Relaxed structures: Fm-3m Ag(100) on Fm-3m PbPo(100)

5 cells of Ag(100) on 2 of PbPo(100), with [031] along [001]; the film is strained by +2.8% and +2.8% in the plane and −3.8% along its normal. The learned potential PET-MAD placed the film on the substrate, for up to three pairs of terminations. DFT then relaxed up to 6 Å on each side of the interface, with the rest of the substrate held and the rest of the film rigid, and the same atoms of each slab alone.

The interface (Ag30Pb14Po14), relaxed in r2SCAN+rVV10:
58
Lattice="4.6911 4.6911 0 -4.6911 4.6911 0 0 0 46.08" pbc="T T F"
Po 2.334 2.355 6.916
Po 2.334 7.046 6.916
Pb -0.022 4.709 7.124
Pb 4.669 4.709 7.124
Pb 2.337 2.351 10.106
Pb 2.337 7.042 10.106
Po -0.013 4.696 10.211
Po 4.678 4.696 10.211
Pb 0 0 13.579
Po -2.346 2.346 13.579
Po 2.346 2.346 13.579
Pb 0 4.691 13.579
Po 0 0 16.896
Pb -2.346 2.346 16.896
Pb 2.346 2.346 16.896
Po 0 4.691 16.896
Pb 0 0 20.213
Po -2.346 2.346 20.213
Po 2.346 2.346 20.213
Pb 0 4.691 20.213
Po -0.013 0.054 23.541
Pb -2.373 2.416 23.473
Pb 2.339 2.394 23.472
Po 0 4.732 23.526
Pb 0.044 4.504 26.765
Po -2.216 7.107 26.807
Po 2.203 7.12 26.802
Pb -0.02 0.253 26.967
Ag -1.091 2.275 29.437
Ag 2.619 4.139 29.416
Ag 0.745 7.877 29.442
Ag -2.991 5.981 29.457
Ag -0.182 5.09 29.58
Ag -0.189 0.379 31.353
Ag 0.769 3.178 31.405
Ag -2.078 4.121 31.421
Ag 1.724 6.02 31.41
Ag -1.132 6.976 31.421
Ag -1.11 2.256 33.356
Ag 2.633 4.143 33.36
Ag -0.182 5.075 33.365
Ag -3 6.007 33.355
Ag 0.753 7.888 33.362
Ag -0.181 0.383 35.311
Ag 0.757 3.197 35.311
Ag -2.057 4.136 35.311
Ag 1.696 6.012 35.311
Ag -1.119 6.95 35.311
Ag -1.122 2.258 37.283
Ag 2.631 4.134 37.283
Ag -0.183 5.073 37.283
Ag -2.998 6.011 37.283
Ag 0.755 7.887 37.283
Ag -0.184 0.383 39.204
Ag 0.754 3.198 39.204
Ag -2.061 4.136 39.204
Ag 1.692 6.013 39.204
Ag -1.123 6.951 39.204

The strained slab of Fm-3m Ag(100) alone (Ag30), relaxed in r2SCAN+rVV10:
30
Lattice="4.6911 4.6911 0 -4.6911 4.6911 0 0 0 23.04" pbc="T T F"
Ag -1.12 2.256 6.649
Ag 2.633 4.133 6.649
Ag -0.182 5.071 6.649
Ag -2.997 6.009 6.649
Ag 0.756 7.886 6.649
Ag -0.181 0.378 8.571
Ag 0.757 3.193 8.571
Ag -2.057 4.131 8.571
Ag 1.696 6.008 8.571
Ag -1.119 6.946 8.571
Ag -1.118 2.254 10.542
Ag 2.635 4.13 10.542
Ag -0.18 5.069 10.542
Ag -2.995 6.007 10.542
Ag 0.758 7.883 10.542
Ag -0.179 0.378 12.498
Ag 0.759 3.192 12.498
Ag -2.055 4.13 12.498
Ag 1.698 6.007 12.498
Ag -1.117 6.945 12.498
Ag -1.12 2.253 14.47
Ag 2.633 4.129 14.47
Ag -0.181 5.068 14.47
Ag -2.996 6.006 14.47
Ag 0.757 7.882 14.47
Ag -0.182 0.378 16.391
Ag 0.756 3.193 16.391
Ag -2.059 4.131 16.391
Ag 1.694 6.008 16.391
Ag -1.121 6.946 16.391
